Relaxed crystal structures

Ag2HgSiSe3S (Cm), relaxed in r2SCAN+rVV10:
{"group": "Cm", "cell": {"a": 8.233, "b": 8.092, "c": 7.083, "beta": 124.71}, "sites": [["Ag", "4b", 0, 0.2216, 0], ["Hg", "2a", 0.5828, 0, 0.5001], ["Si", "2a", 1.0372, 0, 0.4786], ["Se", "2a", 0.6978, 0, 0.2221], ["Se", "4b", 0.1248, 0.2211, 0.7218], ["S", "2a", 0.1646, 0, 0.2918]]}

Cu2HgSiS4 (Pmn21), relaxed in r2SCAN+rVV10:
{"group": "Pmn2_1", "cell": {"a": 7.575, "b": 6.413, "c": 6.246}, "sites": [["Cu", "4b", 0.2491, 0.1737, 0], ["Hg", "2a", 0, 0.3474, 0.4946], ["Si", "2a", 0, 0.6813, 0.006], ["S", "2a", 0, 0.3565, 0.0898], ["S", "2a", 0, 0.7117, 0.6647], ["S", "4b", 0.2234, 0.8412, 0.1371]]}

Ag2HgGeSeS3 (Cm), relaxed in r2SCAN+rVV10:
{"group": "Cm", "cell": {"a": 8.103, "b": 7.893, "c": 7.059, "beta": 124.15}, "sites": [["Ag", "4b", 0, 0.219, 0], ["Hg", "2a", 0.4459, 0, 0.4875], ["Ge", "2a", 0.9599, 0, 0.4812], ["Se", "2a", 0.3125, 0, 0.7488], ["S", "2a", 0.8376, 0, 0.6944], ["S", "4b", 0.3646, 0.2751, 0.2493]]}

AgHgS (C2/m), relaxed in r2SCAN+rVV10:
{"group": "C2/m", "cell": {"a": 6.096, "b": 6.064, "c": 7.827, "beta": 107.19}, "sites": [["Ag", "4e", 0.25, 0.25, 0], ["Hg", "4i", 0.138, 0, 0.4019], ["S", "4i", 0.4214, 0, 0.2381]]}

Ag2HgS2 (C2/m), relaxed in r2SCAN+rVV10:
{"group": "C2/m", "cell": {"a": 6.128, "b": 5.883, "c": 6.326, "beta": 84.43}, "sites": [["Ag", "4e", 0.25, 0.25, 0], ["Hg", "2c", 0, 0, 0.5], ["S", "4i", 0.3359, 0, 0.2812]]}

HgPt2S3 (P-3m1), relaxed in r2SCAN+rVV10:
{"group": "P-3m1", "cell": {"a": 7.09, "c": 5.222}, "sites": [["Hg", "2d", "1/3", "2/3", 0.373], ["Pt", "1a", 0, 0, 0], ["Pt", "3e", 0.5, 0, 0], ["S", "6i", 0.1726, 0.8274, 0.7696]]}

HgPt2S3 (R-3m), relaxed in r2SCAN+rVV10:
{"group": "R-3m", "cell": {"a": 7.018, "c": 19.33}, "sites": [["Hg", "6c", 0, 0, 0.4326], ["Pt", "3a", 0, 0, 0], ["Pt", "9e", 0.5, 0, 0], ["S", "18h", 0.1686, 0.8314, 0.9368]]}

Ag2HgGeSeS3 (Pc), relaxed in r2SCAN+rVV10:
{"group": "Pn", "cell": {"a": 8.048, "b": 6.926, "c": 6.715, "beta": 91}, "sites": [["Ag", "2a", 0.24, 0.1812, 0.995], ["Ag", "2a", 0.0426, 0.3276, 0.5463], ["Hg", "2a", 0.7863, 0.2032, 1.0071], ["Ge", "2a", 0.033, 0.6835, 0.0356], ["Se", "2a", 0.0139, 0.6836, 0.6849], ["S", "2a", 0.0308, 0.3865, 0.1637], ["S", "2a", 0.2653, 0.8358, 0.1327], ["S", "2a", 0.8091, 0.8446, 0.1367]]}
